Relaxed structures: Sn(100) on ZnO(11−20) (wurtzite structure)

The metal film is strained to fit the substrate, and the learned potential PET-MAD placed it. DFT then relaxed the substrate's upper half and the film's two nearest planes, with the rest of the film rigid.

The strained film alone (40 Sn atoms), relaxed in r2SCAN+rVV10:
40
Lattice="-5.5862 0 0 0 -15.5865 0 0 0 30.5686" pbc="T T F"
Sn -4.178 -1.174 16.014
Sn -4.178 -13.649 16.081
Sn -1.384 -12.523 16.095
Sn -4.174 -10.52 16.072
Sn -1.382 -9.4 16.088
Sn -4.176 -7.398 16.055
Sn -1.384 -6.278 16.078
Sn -4.179 -4.284 16.134
Sn -1.384 -3.183 16.05
Sn -1.386 -0.054 16.124
Sn -1.378 -15.239 19.036
Sn -4.17 -14.01 19.005
Sn -1.38 -12.124 18.994
Sn -4.174 -10.9 19.006
Sn -1.382 -9.007 19.009
Sn -4.175 -7.778 18.986
Sn -1.383 -5.884 19.001
Sn -4.176 -4.672 19.039
Sn -1.384 -2.771 18.985
Sn -4.177 -1.545 18.968
Sn -4.176 -13.464 21.986
Sn -1.383 -12.684 21.986
Sn -4.176 -10.346 21.986
Sn -1.383 -9.567 21.986
Sn -4.176 -7.229 21.986
Sn -1.383 -6.45 21.986
Sn -4.176 -4.112 21.986
Sn -1.383 -3.332 21.986
Sn -4.176 -0.995 21.986
Sn -1.383 -0.215 21.986
Sn -1.383 -15.022 24.92
Sn -4.176 -14.243 24.92
Sn -1.383 -11.905 24.92
Sn -4.176 -11.126 24.92
Sn -1.383 -8.788 24.92
Sn -4.176 -8.008 24.92
Sn -1.383 -5.671 24.92
Sn -4.176 -4.891 24.92
Sn -1.383 -2.553 24.92
Sn -4.176 -1.774 24.92

The substrate's slab alone (36 O and 36 Zn atoms), relaxed in r2SCAN+rVV10:
72
Lattice="-5.5862 0 0 0 -15.5865 0 0 0 30.5686" pbc="T T F"
O -1.825 -14.929 5.5
O -3.763 -12.332 5.501
O -1.825 -9.733 5.5
O -3.763 -7.137 5.501
O -1.825 -4.538 5.5
O -3.763 -1.941 5.501
Zn -2.074 -13.102 5.732
Zn -3.511 -10.505 5.737
Zn -2.074 -7.907 5.732
Zn -3.511 -5.309 5.737
Zn -2.074 -2.711 5.732
Zn -3.511 -0.114 5.737
Zn -0.907 -15.564 7.081
O -4.639 -14.938 7.119
Zn -4.68 -12.966 7.082
O -0.948 -12.341 7.118
Zn -0.907 -10.369 7.081
O -4.639 -9.743 7.119
Zn -4.68 -7.77 7.082
O -0.948 -7.146 7.118
Zn -0.907 -5.173 7.081
O -4.639 -4.547 7.119
Zn -4.68 -2.575 7.082
O -0.948 -1.95 7.118
O -1.862 -14.962 8.748
Zn -1.862 -12.991 8.748
O -3.724 -12.364 8.748
Zn -3.724 -10.393 8.748
O -1.862 -9.767 8.748
Zn -1.862 -7.795 8.748
O -3.724 -7.169 8.748
Zn -3.724 -5.197 8.748
O -1.862 -4.571 8.748
Zn -1.862 -2.6 8.748
O -3.724 -1.973 8.748
Zn -3.724 -0.002 8.748
Zn -4.667 -12.998 10.336
Zn -0.919 -10.4 10.335
Zn -4.667 -7.803 10.336
Zn -0.919 -5.205 10.335
Zn -4.667 -2.607 10.336
Zn -0.919 -0.009 10.335
O -4.639 -14.972 10.368
O -0.946 -12.374 10.367
O -4.639 -9.776 10.368
O -0.946 -7.179 10.367
O -4.639 -4.581 10.368
O -0.946 -1.983 10.367
O -1.837 -14.962 11.972
Zn -1.897 -12.994 12.016
O -3.747 -12.365 11.971
Zn -3.688 -10.396 12.016
O -1.837 -9.767 11.972
Zn -1.897 -7.798 12.016
O -3.747 -7.169 11.971
Zn -3.688 -5.201 12.016
O -1.837 -4.571 11.972
Zn -1.897 -2.603 12.016
O -3.747 -1.974 11.971
Zn -3.688 -0.005 12.016
Zn -4.866 -13.132 13.357
Zn -0.717 -10.534 13.357
Zn -4.866 -7.937 13.357
Zn -0.717 -5.339 13.357
Zn -4.866 -2.741 13.357
Zn -0.717 -0.143 13.357
O -4.613 -14.958 13.593
O -0.97 -12.36 13.593
O -4.613 -9.763 13.593
O -0.97 -7.165 13.593
O -4.613 -4.567 13.593
O -0.97 -1.969 13.593

The strained film alone (40 Sn atoms), relaxed in r2SCAN+rVV10:
40
Lattice="-5.5862 0 0 0 -15.5865 0 0 0 30.5686" pbc="T T F"
Sn -1.756 -15.582 15.834
Sn -4.549 -13.66 15.833
Sn -1.756 -12.464 15.834
Sn -4.549 -10.542 15.833
Sn -1.756 -9.347 15.834
Sn -4.549 -7.425 15.833
Sn -1.756 -6.23 15.834
Sn -4.549 -4.308 15.833
Sn -1.756 -3.113 15.834
Sn -4.549 -1.19 15.833
Sn -1.752 -15.207 18.749
Sn -4.545 -14.027 18.75
Sn -1.752 -12.09 18.749
Sn -4.545 -10.909 18.75
Sn -1.752 -8.972 18.749
Sn -4.545 -7.792 18.75
Sn -1.752 -5.855 18.749
Sn -4.545 -4.675 18.75
Sn -1.752 -2.738 18.749
Sn -4.545 -1.558 18.75
Sn -4.543 -13.447 21.73
Sn -1.75 -12.668 21.73
Sn -4.543 -10.33 21.73
Sn -1.75 -9.551 21.73
Sn -4.543 -7.213 21.73
Sn -1.75 -6.433 21.73
Sn -4.543 -4.095 21.73
Sn -1.75 -3.316 21.73
Sn -4.543 -0.978 21.73
Sn -1.75 -0.199 21.73
Sn -1.75 -15.006 24.663
Sn -4.543 -14.227 24.663
Sn -1.75 -11.889 24.663
Sn -4.543 -11.109 24.663
Sn -1.75 -8.771 24.663
Sn -4.543 -7.992 24.663
Sn -1.75 -5.654 24.663
Sn -4.543 -4.875 24.663
Sn -1.75 -2.537 24.663
Sn -4.543 -1.757 24.663
